Relaxed point defects in ScP2Al (P3m1)

Each is one defect in a periodic cell, named by the atoms that it adds and removes. Nearby atoms may have rearranged, and its site needn't be the most stable one. Unless it was free, the lattice is the bulk crystal's, which may come from another functional.

One interstitial Al atom (Al13P24Sc12, charge +2, atomic moments summing to 0.5 μB), loosely relaxed in r2SCAN:
49
Lattice="7.6316 0 -6.4178 -3.8158 6.6092 -6.4178 3.8158 6.6092 6.4178" pbc="T T T"
Al 1.89 5.491 -9.151
Al 5.708 5.35 -9.086
Al 3.661 8.891 -9.094
P 5.703 7.712 -8.332
P 3.784 4.366 -8.161
P 1.874 7.694 -8.147
Sc 5.692 3.321 -6.357
Sc 0.067 6.566 -6.39
Sc 1.915 9.951 -6.362
Sc 1.924 3.277 -6.284
Sc 3.778 6.589 -6.301
Sc 7.696 6.585 -6.29
Sc 5.709 9.969 -6.304
P 5.741 5.509 -5.066
P 3.809 8.806 -5.066
P 7.637 8.827 -5.061
P 3.851 2.204 -5.002
P 7.625 2.211 -4.991
P -1.915 5.513 -4.983
P 1.893 5.5 -5.015
P 0.033 8.805 -4.963
P 5.723 12.134 -5.006
Al -1.907 7.725 -4.35
Al 5.699 5.532 -2.777
Al 3.837 8.812 -2.779
Al 7.603 8.78 -2.773
Al -0.001 2.178 -2.729
Al 3.787 2.21 -2.725
Al 1.914 5.506 -2.738
Al 9.529 5.515 -2.735
Al 0.13 8.883 -2.654
Al 1.918 12.127 -2.737
P 3.822 4.422 -1.759
P 5.712 7.711 -1.761
P 9.524 7.723 -1.751
P 1.902 1.098 -1.717
P 0.019 4.394 -1.732
P 7.606 4.444 -1.748
P 1.949 7.712 -1.737
P 3.806 11.002 -1.741
P 0.005 11.051 -1.73
Sc 1.942 3.383 0.022
Sc 11.345 6.579 0.026
Sc 3.858 6.617 0.121
Sc 7.622 6.623 0.113
Sc 1.932 9.866 0.074
P 1.947 5.494 1.407
P 5.729 5.489 1.406
P 3.81 8.828 1.412

P in place of one Sc atom (Al12P25Sc11, charge +2), loosely relaxed in r2SCAN:
48
Lattice="7.6316 0 -6.4178 -3.8158 6.6092 -6.4178 3.8158 6.6092 6.4178" pbc="T T T"
P 3.804 6.608 -11.807
Al 1.903 5.52 -9.136
Al 5.721 5.5 -9.105
Al 3.815 8.811 -9.099
P 3.794 4.403 -8.203
P 1.89 7.721 -8.203
P 5.723 7.698 -8.196
Sc 5.659 3.266 -6.422
Sc -0.022 6.665 -6.42
Sc 5.771 9.884 -6.435
Sc 1.831 3.321 -6.338
Sc 7.647 6.547 -6.317
Sc 3.812 6.609 -6.303
Sc 1.937 9.968 -6.343
P 3.792 2.236 -5.085
P 5.72 5.423 -5.052
P 1.829 5.533 -5.054
P 0.028 8.803 -5.079
P 7.582 8.789 -5.07
P 3.862 8.858 -5.066
P 5.798 12.179 -5.082
P 7.618 2.09 -5.034
P -2.023 5.535 -5.039
Al 3.787 2.222 -2.799
Al 1.912 5.517 -2.766
Al 5.705 5.517 -2.764
Al 0.017 8.827 -2.793
Al 3.809 8.804 -2.776
Al 7.634 8.791 -2.788
Al -0.014 2.156 -2.715
Al 9.573 5.53 -2.712
Al 1.865 12.152 -2.718
P 1.946 1.141 -1.784
P 0 4.397 -1.769
P 3.809 4.422 -1.773
P 7.624 4.418 -1.777
P 1.907 7.703 -1.768
P 5.7 7.712 -1.78
P 9.482 7.726 -1.764
P -0.004 10.966 -1.77
P 3.804 11.015 -1.797
Sc 1.98 3.27 0.006
Sc 7.598 6.702 0.005
Sc 1.817 9.857 0.009
Sc 3.802 6.608 0.139
P 1.902 5.414 1.404
P 5.787 5.544 1.4
P 3.724 8.866 1.401

P in place of one Sc atom (Al12P25Sc11, charge +1, atomic moments summing to 0.5 μB), relaxed in r2SCAN:
48
Lattice="7.6316 0 -6.4178 -3.8158 6.6092 -6.4178 3.8158 6.6092 6.4178" pbc="T T T"
P 3.812 6.608 -11.827
Al 1.886 5.522 -9.122
Al 5.701 5.488 -9.114
Al 3.815 8.815 -9.118
P 3.779 4.398 -8.201
P 1.896 7.734 -8.208
P 5.72 7.692 -8.204
Sc 5.666 3.273 -6.416
Sc -0.011 6.669 -6.415
Sc 5.772 9.886 -6.415
Sc 1.845 3.322 -6.317
Sc 3.808 6.614 -6.294
Sc 7.647 6.552 -6.317
Sc 1.943 9.956 -6.322
P 3.809 2.225 -5.077
P 5.725 5.438 -5.056
P 1.837 5.537 -5.052
P 0.021 8.804 -5.076
P 7.607 8.795 -5.074
P 3.869 8.858 -5.053
P 7.638 2.103 -5.043
P -2.002 5.54 -5.038
P 5.801 12.175 -5.045
Al 3.772 2.208 -2.796
Al 1.908 5.507 -2.77
Al 5.701 5.522 -2.773
Al -0.003 8.834 -2.794
Al 3.792 8.804 -2.771
Al 7.623 8.786 -2.794
Al -0.026 2.159 -2.724
Al 9.562 5.519 -2.725
Al 1.863 12.146 -2.724
P 1.924 1.132 -1.778
P -0.007 4.403 -1.783
P 3.816 4.412 -1.783
P 7.614 4.417 -1.785
P 1.887 7.702 -1.786
P 5.694 7.72 -1.782
P 9.48 7.72 -1.777
P -0.007 10.977 -1.773
P 3.8 11.014 -1.785
Sc 1.981 3.276 0.016
Sc 7.609 6.691 0.017
Sc 1.838 9.856 0.018
Sc 3.81 6.609 0.133
P 1.906 5.426 1.394
P 5.79 5.541 1.395
P 3.746 8.852 1.397

P in place of one Al atom (Al11P25Sc12, charge +2), relaxed in r2SCAN:
48
Lattice="7.6316 0 -6.4178 -3.8158 6.6092 -6.4178 3.8158 6.6092 6.4178" pbc="T T T"
P 3.805 8.816 -9.318
Al 1.933 5.494 -9.2
Al 5.67 5.498 -9.151
P 2.086 7.806 -8.32
P 5.548 7.81 -8.31
P 3.792 4.39 -8.163
Sc 1.888 3.339 -6.306
Sc 5.699 3.368 -6.349
Sc 3.803 6.626 -6.281
Sc 1.938 9.919 -6.281
Sc 5.726 9.885 -6.269
Sc 7.596 13.157 -6.343
Sc -0.131 6.523 -6.235
P 5.756 5.533 -5.065
P 0.011 8.777 -5.059
P 5.694 12.124 -5.059
P 7.64 2.203 -4.999
P 3.84 2.296 -5.01
P -2.002 5.454 -4.999
P 1.882 5.532 -5.036
P 3.82 8.809 -4.988
P 7.633 8.763 -5.03
Al 1.891 5.517 -2.755
Al 5.692 5.486 -2.786
Al -0.015 8.837 -2.78
Al 7.618 8.799 -2.75
Al -0.006 2.198 -2.744
Al 3.828 2.248 -2.742
Al 9.559 5.469 -2.738
Al 3.81 8.813 -2.711
Al 1.918 12.116 -2.748
P 7.612 4.226 -1.882
P 3.804 4.428 -1.752
P 1.936 1.107 -1.738
P -0.02 4.425 -1.739
P 1.858 7.708 -1.74
P 5.737 7.676 -1.743
P 9.521 7.684 -1.734
P 0.014 11.007 -1.746
P 3.833 11.052 -1.737
Sc 1.982 3.299 0.077
Sc 3.879 6.608 0.112
Sc 1.895 9.861 0.115
Sc 0.14 6.542 0.166
Sc 7.63 6.752 0.162
P 2 5.453 1.411
P 5.777 5.515 1.387
P 3.828 8.805 1.398

Sc in place of one P atom (Al12P23Sc13, charge +2, atomic moments summing to 1.2 μB), relaxed in r2SCAN:
48
Lattice="7.6316 0 -6.4178 -3.8158 6.6092 -6.4178 3.8158 6.6092 6.4178" pbc="T T T"
Sc 5.165 8.074 -10.528
Al 1.855 5.58 -9.192
Al 5.758 5.459 -9.088
P 1.943 7.792 -8.263
P 3.784 4.415 -8.189
P 5.832 7.627 -8.043
Sc 5.621 3.353 -6.563
Sc -0.022 6.655 -6.39
Sc 1.916 9.883 -6.358
Sc 1.939 3.342 -6.259
Sc 3.838 6.622 -6.325
Sc 7.655 6.578 -6.275
Sc 5.683 9.883 -6.35
P 1.878 5.574 -5.057
P 5.747 12.135 -5.07
P 4.01 2.228 -4.961
P -1.992 5.656 -4.981
P -0.134 8.837 -4.98
P 3.803 8.78 -5.011
P 7.621 8.809 -5.034
P 5.779 5.318 -4.949
Al 6.45 2.916 -3.844
Al -0.022 2.17 -2.762
Al 1.909 5.555 -2.774
Al 7.592 8.811 -2.764
Al 1.904 12.085 -2.772
Al 3.743 2.158 -2.673
Al 9.462 5.453 -2.744
Al 5.706 5.607 -2.652
Al 3.823 8.842 -2.728
Al 0.079 8.792 -2.642
P 1.858 1.065 -1.765
P 7.544 4.327 -1.837
P 0.018 4.361 -1.761
P 3.783 4.426 -1.769
P 9.511 7.711 -1.771
P 1.954 7.718 -1.714
P 5.714 7.768 -1.702
P -0.013 11.016 -1.747
P 3.812 11.038 -1.73
Sc 1.965 3.372 -0.137
Sc 7.635 6.595 0.083
Sc 3.807 6.614 0.153
Sc 1.887 9.975 0.155
P 1.908 5.392 1.39
P 5.742 5.483 1.367
P 3.831 8.842 1.393
Sc 3.754 6.543 6.31

Sc in place of one P atom (Al12P23Sc13, charge +4), loosely relaxed in r2SCAN:
48
Lattice="7.6316 0 -6.4178 -3.8158 6.6092 -6.4178 3.8158 6.6092 6.4178" pbc="T T T"
Al 5.693 5.606 -9.144
Al 1.793 5.377 -9.04
P 5.596 7.849 -8.296
P 3.786 4.391 -8.163
P 1.733 7.607 -8.044
Sc 5.639 3.495 -6.557
Sc -0.087 6.577 -6.258
Sc 7.627 6.577 -6.322
Sc 3.785 6.663 -6.323
Sc 1.882 9.891 -6.302
Sc 5.674 9.874 -6.328
Sc 1.916 3.289 -6.237
P 5.71 5.471 -5.051
P 4.048 2.195 -4.955
P -2.042 5.538 -5
P 1.883 5.515 -5.023
P 3.774 8.835 -4.984
P 7.576 8.754 -5.017
P 5.819 12.237 -4.954
P -0.231 8.84 -4.947
Sc 6.284 1.358 -4.018
Al 8.815 2.908 -3.86
Al 1.903 5.526 -2.753
Al 5.78 5.506 -2.751
Al -0.041 2.221 -2.731
Al 3.708 2.195 -2.653
Al 9.523 5.593 -2.656
Al 0.057 8.731 -2.658
Al 3.798 8.751 -2.699
Al 7.585 8.788 -2.734
Al 1.933 12.06 -2.747
P 7.668 4.323 -1.846
P -0.019 4.427 -1.758
P 3.817 4.415 -1.758
P -0.002 10.996 -1.753
P 1.846 1.078 -1.741
P 1.919 7.665 -1.67
P 5.715 7.68 -1.693
P 9.548 7.769 -1.67
P 3.761 10.922 -1.67
Sc 1.985 3.357 -0.158
Sc 0.074 13.032 -0.161
Sc 7.621 6.576 0.052
Sc 3.815 6.539 0.174
Sc 1.898 9.865 0.197
P 5.775 5.479 1.395
P 3.844 8.747 1.429
P 1.819 5.296 1.477

Sc in place of one P atom (Al12P23Sc13, charge +6), relaxed in r2SCAN:
48
Lattice="7.6316 0 -6.4178 -3.8158 6.6092 -6.4178 3.8158 6.6092 6.4178" pbc="T T T"
Al 1.964 5.491 -9.108
P 3.902 4.418 -8.154
P 1.994 7.735 -8.191
Sc 0.098 6.546 -6.497
Sc 5.768 3.36 -6.421
Sc 1.956 9.831 -6.429
Sc 1.958 3.282 -6.148
Sc 3.751 6.47 -6.128
Sc 7.791 6.635 -6.105
Sc 5.694 10.048 -6.128
P 7.771 2.148 -5.109
P -1.908 5.629 -5.128
P -0.101 8.736 -5.14
P 1.82 5.5 -4.967
P 5.772 12.199 -4.966
P 4.034 2.228 -4.872
P 5.829 5.44 -4.888
P 3.77 8.749 -4.923
P 7.696 8.961 -4.852
Sc -1.883 7.691 -3.756
Al -1.947 4.046 -3.484
Al 6.415 2.888 -3.44
Al 1.148 9.583 -3.449
Al 9.48 5.478 -2.692
Al 1.87 5.571 -2.691
Al 0.03 2.152 -2.621
Al 3.742 2.199 -2.614
Al 5.715 5.621 -2.593
Al 3.893 8.751 -2.621
Al 7.51 8.759 -2.563
Al 1.939 12.197 -2.607
P -0.097 4.467 -1.785
P 1.811 7.812 -1.774
P -0.026 10.952 -1.761
P 1.9 1.112 -1.663
P 7.589 4.322 -1.745
P 3.809 4.46 -1.701
P 9.488 7.696 -1.696
P 3.858 10.989 -1.714
P 5.697 7.708 -1.492
Sc 1.903 3.416 -0.086
Sc 11.361 6.569 -0.072
Sc 1.88 9.92 -0.023
Sc 3.825 6.627 0.254
Sc 7.601 6.57 0.266
P 1.963 5.436 1.446
P 3.7 8.943 1.531
P 5.662 5.284 1.556

Sc in place of one P atom (Al12P23Sc13, charge -2), loosely relaxed in r2SCAN:
48
Lattice="7.6316 0 -6.4178 -3.8158 6.6092 -6.4178 3.8158 6.6092 6.4178" pbc="T T T"
Sc 3.767 7.629 -10.15
Al 1.861 5.435 -9.094
Al 5.739 5.458 -9.089
P 5.691 7.676 -8.18
P 3.832 4.363 -8.148
P 1.923 7.633 -8.146
Sc 5.71 3.227 -6.455
Sc 3.856 6.597 -6.401
Sc 7.596 6.603 -6.368
Sc 1.932 9.868 -6.387
Sc 5.75 9.984 -6.359
Sc 1.975 3.277 -6.293
Sc 0.004 6.668 -6.336
P 3.863 8.79 -5.059
P 3.895 2.198 -4.98
P 1.918 5.521 -5.045
P -2.041 5.712 -4.976
P -0.044 8.831 -5.019
P 7.6 8.792 -5.02
P 5.878 12.274 -4.986
P 5.758 5.402 -4.931
Al 7.631 3.996 -4.305
Al 1.913 5.498 -2.763
Al 3.779 8.797 -2.772
Al 1.906 12.073 -2.811
Al 3.861 2.132 -2.694
Al 0.016 2.18 -2.745
Al -0.036 8.731 -2.72
Al 7.602 8.778 -2.723
Al 5.633 5.541 -2.612
Al 9.524 5.547 -2.596
P 1.92 1.057 -1.813
P 0.03 4.391 -1.774
P 7.579 4.406 -1.797
P 9.546 7.752 -1.759
P 0.04 10.967 -1.767
P 3.772 10.971 -1.765
P 3.774 4.358 -1.728
P 1.923 7.704 -1.749
P 5.675 7.735 -1.722
Sc 1.895 3.259 0
Sc 3.757 6.565 0.117
Sc 7.704 6.649 0.069
Sc 1.872 9.972 0.169
P 5.751 5.489 1.328
P 3.802 8.815 1.395
P 1.86 5.431 1.503
Sc 3.843 6.505 6.157

Sc in place of one P atom (Al12P23Sc13, charge -4, atomic moments summing to 1.4 μB), loosely relaxed in r2SCAN:
48
Lattice="7.6316 0 -6.4178 -3.8158 6.6092 -6.4178 3.8158 6.6092 6.4178" pbc="T T T"
Sc 3.904 6.621 -12.684
Al 1.839 5.5 -9.159
Al 5.725 5.848 -8.907
Al 4.131 8.643 -8.925
P 3.741 4.344 -8.265
P 1.767 7.699 -8.165
Sc 5.677 7.688 -6.689
Sc 5.702 10.365 -6.564
Sc 3.401 6.416 -6.523
Sc 1.886 9.873 -6.36
Sc 5.806 3.275 -6.331
Sc -0.084 6.667 -6.244
P 7.547 8.778 -5.286
P 5.731 5.57 -5.243
P 3.879 8.789 -5.22
P 3.804 2.225 -5.088
P 1.73 5.347 -5.007
P 5.688 12.316 -5.006
P 7.658 2.215 -4.885
P -1.919 5.495 -4.85
P 0.007 8.79 -4.859
Al 5.71 5.524 -2.918
Al 3.814 8.797 -2.901
Al 7.608 8.834 -2.941
Al 0.018 2.199 -2.798
Al 3.779 2.185 -2.795
Al 1.908 12.138 -2.803
Al 1.919 5.454 -2.738
Al 9.573 5.544 -2.702
Al -0.333 8.6 -2.482
P 7.562 4.487 -1.865
P 5.738 7.713 -1.916
P 1.893 1.107 -1.773
P 3.864 4.391 -1.824
P 2.022 7.687 -1.83
P 9.515 7.789 -1.839
P 3.764 10.965 -1.841
P 0.041 4.31 -1.744
P 0.09 11.108 -1.734
Sc 0.432 6.43 -0.081
Sc 3.886 6.613 -0.016
Sc 7.64 6.651 -0.025
Sc 5.714 9.854 -0.004
Sc 1.895 10.002 0.082
Sc 1.948 3.245 0.172
P 5.774 5.51 1.324
P 3.81 8.786 1.333
P 2.125 5.439 1.446

Sc in place of one P atom (Al12P23Sc13, charge +3, atomic moments summing to 0.6 μB), loosely relaxed in r2SCAN:
48
Lattice="7.6316 0 -6.4178 -3.8158 6.6092 -6.4178 3.8158 6.6092 6.4178" pbc="T T T"
Al 5.688 5.598 -9.144
Al 1.796 5.381 -9.049
P 5.61 7.833 -8.275
P 3.789 4.387 -8.15
P 1.732 7.601 -8.041
Sc 5.67 3.418 -6.555
Sc 7.623 6.582 -6.314
Sc 3.796 6.655 -6.329
Sc 1.881 9.881 -6.299
Sc 5.67 9.903 -6.331
Sc 1.937 3.279 -6.23
Sc -0.086 6.584 -6.247
P 5.718 5.443 -5.059
P 4.051 2.185 -4.955
P 1.889 5.511 -5.022
P -2.058 5.557 -5.002
P 3.78 8.822 -4.99
P 7.569 8.767 -5.028
P 5.799 12.217 -4.953
P -0.218 8.842 -4.936
Sc 6.364 1.368 -4.04
Al 8.817 2.918 -3.836
Al 5.778 5.499 -2.756
Al -0.042 2.216 -2.739
Al 3.717 2.183 -2.662
Al 1.903 5.522 -2.75
Al 9.516 5.59 -2.656
Al 3.794 8.758 -2.704
Al 7.571 8.791 -2.75
Al 1.923 12.058 -2.743
Al 0.05 8.744 -2.643
P 7.669 4.346 -1.811
P -0.018 4.42 -1.762
P 3.811 4.405 -1.754
P 1.844 1.08 -1.744
P 1.921 7.666 -1.673
P 5.71 7.677 -1.702
P 9.516 7.76 -1.735
P 3.758 10.925 -1.674
P -0.002 11.003 -1.741
Sc 1.963 3.344 -0.135
Sc 0.01 13.105 -0.145
Sc 7.642 6.577 0.048
Sc 3.818 6.541 0.173
Sc 1.89 9.892 0.198
P 5.778 5.483 1.394
P 3.838 8.759 1.418
P 1.829 5.311 1.47

Sc in place of one P atom (Al12P23Sc13, charge +5, atomic moments summing to 0.3 μB), relaxed in r2SCAN:
48
Lattice="7.6316 0 -6.4178 -3.8158 6.6092 -6.4178 3.8158 6.6092 6.4178" pbc="T T T"
Al 1.966 5.493 -9.128
P 3.9 4.401 -8.156
P 1.976 7.742 -8.198
Sc 0.114 6.559 -6.464
Sc 5.776 3.349 -6.408
Sc 1.933 9.841 -6.412
Sc 1.986 3.309 -6.158
Sc 3.826 6.537 -6.214
Sc 7.694 6.672 -6.193
Sc 5.69 9.936 -6.208
P 7.78 2.131 -5.078
P -1.897 5.646 -5.091
P -0.124 8.743 -5.101
P 1.898 5.532 -4.995
P 5.763 12.106 -4.996
P 4.03 2.214 -4.873
P 5.811 5.434 -4.888
P 3.74 8.768 -4.904
P 7.71 8.957 -4.853
Sc -1.884 7.692 -3.623
Al -1.949 4.034 -3.481
Al 6.413 2.893 -3.433
Al 1.171 9.565 -3.434
Al 9.481 5.468 -2.713
Al 1.867 5.571 -2.711
Al 0.042 2.139 -2.619
Al 3.734 2.197 -2.611
Al 5.703 5.624 -2.593
Al 3.901 8.758 -2.609
Al 7.519 8.751 -2.566
Al 1.94 12.205 -2.609
P 7.572 4.328 -1.752
P -0.093 4.446 -1.796
P 1.834 7.81 -1.768
P -0.01 10.963 -1.773
P 3.799 4.458 -1.696
P 9.499 7.684 -1.691
P 3.862 11.003 -1.709
P 1.905 1.104 -1.645
P 5.7 7.714 -1.493
Sc 1.889 3.429 -0.055
Sc 11.356 6.547 -0.038
Sc 1.888 9.936 -0.013
Sc 7.614 6.548 0.261
Sc 3.795 6.638 0.251
P 1.897 5.49 1.417
P 5.655 5.312 1.546
P 3.722 8.956 1.53

Sc in place of one P atom (Al12P23Sc13, charge -1, atomic moments summing to 0.6 μB), loosely relaxed in r2SCAN:
48
Lattice="7.6316 0 -6.4178 -3.8158 6.6092 -6.4178 3.8158 6.6092 6.4178" pbc="T T T"
Sc 3.741 7.69 -10.21
Al 1.855 5.434 -9.101
Al 5.729 5.468 -9.103
P 5.678 7.679 -8.166
P 3.825 4.366 -8.141
P 1.926 7.63 -8.137
Sc 5.786 3.192 -6.427
Sc 3.865 6.598 -6.375
Sc 7.609 6.613 -6.373
Sc 1.913 9.861 -6.364
Sc 1.995 3.28 -6.289
Sc 0.013 6.623 -6.313
Sc 5.747 9.965 -6.341
P 3.852 8.801 -5.051
P 3.922 2.206 -4.978
P 1.942 5.512 -5.025
P -2.047 5.704 -4.98
P -0.061 8.812 -5.022
P 7.611 8.791 -5.021
P 5.874 12.277 -4.989
P 5.773 5.402 -4.937
Al 7.632 4.026 -4.283
Al 0.02 2.179 -2.758
Al 3.77 8.794 -2.763
Al 1.913 12.072 -2.802
Al 3.874 2.129 -2.701
Al 1.911 5.501 -2.746
Al -0.058 8.722 -2.728
Al 7.596 8.79 -2.729
Al 5.642 5.544 -2.621
Al 9.531 5.551 -2.638
P 1.926 1.063 -1.811
P 0.016 4.386 -1.786
P 7.601 4.446 -1.771
P 9.542 7.743 -1.783
P 0.015 10.969 -1.787
P 3.77 10.964 -1.756
P 3.777 4.352 -1.727
P 1.907 7.707 -1.741
P 5.674 7.736 -1.724
Sc 1.851 3.223 -0.009
Sc 3.77 6.572 0.108
Sc 7.679 6.657 0.091
Sc 1.879 9.976 0.165
P 5.744 5.482 1.34
P 3.804 8.81 1.383
P 1.867 5.416 1.472
Sc 3.834 6.519 6.15

Sc in place of one P atom (Al12P23Sc13, charge -3, atomic moments summing to 0.7 μB), loosely relaxed in r2SCAN:
48
Lattice="7.6316 0 -6.4178 -3.8158 6.6092 -6.4178 3.8158 6.6092 6.4178" pbc="T T T"
Al 1.844 5.501 -9.174
Al 5.719 5.839 -8.9
Al 4.119 8.652 -8.913
P 3.729 4.325 -8.273
P 1.771 7.695 -8.167
Sc 5.677 7.689 -6.721
Sc 3.45 6.419 -6.495
Sc 5.717 10.351 -6.523
Sc 5.804 3.29 -6.331
Sc -0.079 6.646 -6.272
Sc 1.9 9.852 -6.343
Sc -3.706 6.632 -6.244
P 7.553 8.773 -5.293
P 5.727 5.579 -5.22
P 3.892 8.78 -5.189
P 3.809 2.25 -5.093
P 1.745 5.354 -5.033
P 5.691 12.347 -5.016
P 7.652 2.233 -4.87
P 0.027 8.776 -4.863
P -1.914 5.503 -4.848
Al 7.587 8.814 -2.955
Al 5.723 5.517 -2.893
Al 3.818 8.798 -2.875
Al 0.013 2.197 -2.805
Al 3.778 2.185 -2.802
Al 1.927 5.46 -2.759
Al 1.901 12.136 -2.801
Al 9.561 5.548 -2.731
Al -0.331 8.612 -2.501
P 5.735 7.706 -1.895
P 9.498 7.789 -1.854
P 1.894 1.105 -1.784
P 0.058 4.312 -1.756
P 3.857 4.383 -1.822
P 7.582 4.492 -1.837
P 2.016 7.683 -1.833
P 3.764 10.977 -1.835
P 0.066 11.129 -1.734
Sc 0.414 6.419 -0.099
Sc 3.871 6.626 0.004
Sc 7.608 6.662 -0.007
Sc 5.708 9.855 -0.028
Sc 1.894 10 0.068
Sc 1.928 3.223 0.183
P 5.776 5.494 1.322
P 3.806 8.795 1.326
P 2.124 5.422 1.428

Sc in place of one P atom (Al12P23Sc13, charge -5, atomic moments summing to 0.8 μB), loosely relaxed in r2SCAN:
48
Lattice="7.6316 0 -6.4178 -3.8158 6.6092 -6.4178 3.8158 6.6092 6.4178" pbc="T T T"
Sc 3.886 6.579 -12.692
Al 1.823 5.49 -9.143
Al 5.703 5.863 -8.871
Al 4.13 8.632 -8.896
P 3.743 4.34 -8.264
P 1.733 7.672 -8.164
Sc 5.673 10.397 -6.663
Sc 3.394 6.44 -6.565
Sc 5.661 7.711 -6.642
Sc 1.9 9.847 -6.384
Sc 5.812 3.24 -6.323
Sc -0.089 6.652 -6.261
P 5.736 5.562 -5.27
P 7.55 8.801 -5.31
P 3.866 8.795 -5.208
P 3.809 2.203 -5.085
P 1.751 5.358 -5.012
P 5.686 12.261 -4.992
P 7.641 2.196 -4.862
P 0.004 8.774 -4.853
P -1.922 5.506 -4.817
Al 7.614 8.852 -2.963
Al 5.701 5.537 -2.943
Al 3.814 8.801 -2.892
Al 0.022 2.226 -2.806
Al 3.771 2.188 -2.791
Al 1.91 12.133 -2.806
Al 1.929 5.46 -2.741
Al 9.582 5.576 -2.668
Al -0.34 8.609 -2.466
P 7.554 4.506 -1.896
P 5.755 7.717 -1.925
P 9.519 7.834 -1.854
P 1.884 1.111 -1.776
P 3.869 4.402 -1.829
P 2.035 7.671 -1.832
P 3.747 10.956 -1.821
P 0.099 11.084 -1.752
P 0.049 4.326 -1.73
Sc 0.453 6.446 -0.065
Sc 3.893 6.596 -0.016
Sc 7.678 6.614 -0.034
Sc 5.728 9.866 0.004
Sc 1.907 10.055 0.097
Sc 1.943 3.219 0.198
P 5.778 5.495 1.316
P 3.819 8.785 1.325
P 2.127 5.438 1.467

Al in place of one P atom (Al13P23Sc12, charge -2), relaxed in r2SCAN:
48
Lattice="7.6316 0 -6.4178 -3.8158 6.6092 -6.4178 3.8158 6.6092 6.4178" pbc="T T T"
Sc 3.834 6.604 -12.723
Al 1.904 5.51 -9.176
Al 5.701 5.441 -9.138
Al 3.749 8.831 -9.133
P 3.769 4.35 -8.18
P 1.825 7.711 -8.174
Al 5.725 7.713 -8.124
Sc 3.857 6.632 -6.37
Sc 5.729 9.878 -6.355
Sc 1.926 3.311 -6.326
Sc 5.733 3.312 -6.304
Sc 0.012 6.622 -6.317
Sc 7.605 6.627 -6.341
Sc 1.914 9.915 -6.305
P 3.813 2.198 -5.035
P 7.624 2.209 -5.03
P -1.892 5.495 -5.031
P 1.927 5.508 -5.046
P 5.723 5.499 -5.017
P 0.02 8.811 -5.03
P 3.818 8.816 -5.027
P 7.655 8.816 -5.026
P 5.727 12.115 -5.04
Al 0.004 2.182 -2.75
Al 3.778 2.208 -2.752
Al 1.882 5.516 -2.763
Al 9.533 5.492 -2.755
Al 3.828 8.815 -2.754
Al 7.618 8.785 -2.755
Al 5.701 5.518 -2.746
Al 0.064 8.855 -2.72
Al 1.914 12.139 -2.749
P 1.902 1.106 -1.755
P 0.013 4.352 -1.762
P 3.787 4.413 -1.772
P 7.598 4.454 -1.753
P 1.969 7.713 -1.753
P 5.72 7.71 -1.76
P 9.536 7.697 -1.771
P 3.807 11.018 -1.769
P 0.035 11.07 -1.758
Sc 1.907 3.296 0.107
Sc 3.812 6.613 0.086
Sc 7.641 6.596 0.087
Sc 1.915 9.924 0.107
P 1.918 5.498 1.38
P 5.734 5.518 1.386
P 3.833 8.801 1.383

Al in place of one P atom (Al13P23Sc12, charge -1, atomic moments summing to 0.4 μB), relaxed in r2SCAN:
48
Lattice="7.6316 0 -6.4178 -3.8158 6.6092 -6.4178 3.8158 6.6092 6.4178" pbc="T T T"
Sc 3.84 6.604 -12.696
Al 1.898 5.504 -9.178
Al 5.714 5.347 -9.1
Al 3.665 8.878 -9.098
Al 5.72 7.711 -8.264
P 3.753 4.318 -8.182
P 1.798 7.7 -8.154
Sc 3.807 6.608 -6.403
Sc 5.73 9.929 -6.385
Sc 1.92 3.3 -6.326
Sc 5.728 3.289 -6.293
Sc 0.001 6.622 -6.276
Sc 1.898 9.929 -6.294
P 5.721 5.527 -5.079
P 3.838 8.805 -5.08
P 7.628 8.795 -5.08
P 3.81 2.201 -5.019
P 7.627 2.205 -4.987
P -1.897 5.488 -4.986
P 1.925 5.5 -5.042
P 0.016 8.817 -4.985
P 5.718 12.12 -5.043
Al 1.902 5.511 -2.759
Al 5.69 5.536 -2.792
Al 9.531 5.504 -2.755
Al 3.85 8.822 -2.792
Al 7.611 8.769 -2.793
Al 0.012 2.164 -2.74
Al 3.763 2.207 -2.739
Al 0.137 8.899 -2.681
Al 1.928 12.154 -2.736
P 3.808 4.412 -1.77
P 7.576 4.487 -1.759
P 2.005 7.715 -1.756
P 5.719 7.71 -1.779
P 9.529 7.708 -1.769
P 3.81 11.011 -1.77
P 1.901 1.107 -1.719
P 0.046 4.33 -1.739
P 0.041 11.101 -1.736
Sc 0.019 6.597 0.032
Sc 1.904 3.295 0.137
Sc 3.827 6.617 0.093
Sc 7.628 6.61 0.088
Sc 1.928 9.922 0.117
P 1.922 5.508 1.38
P 5.737 5.523 1.4
P 3.832 8.801 1.396
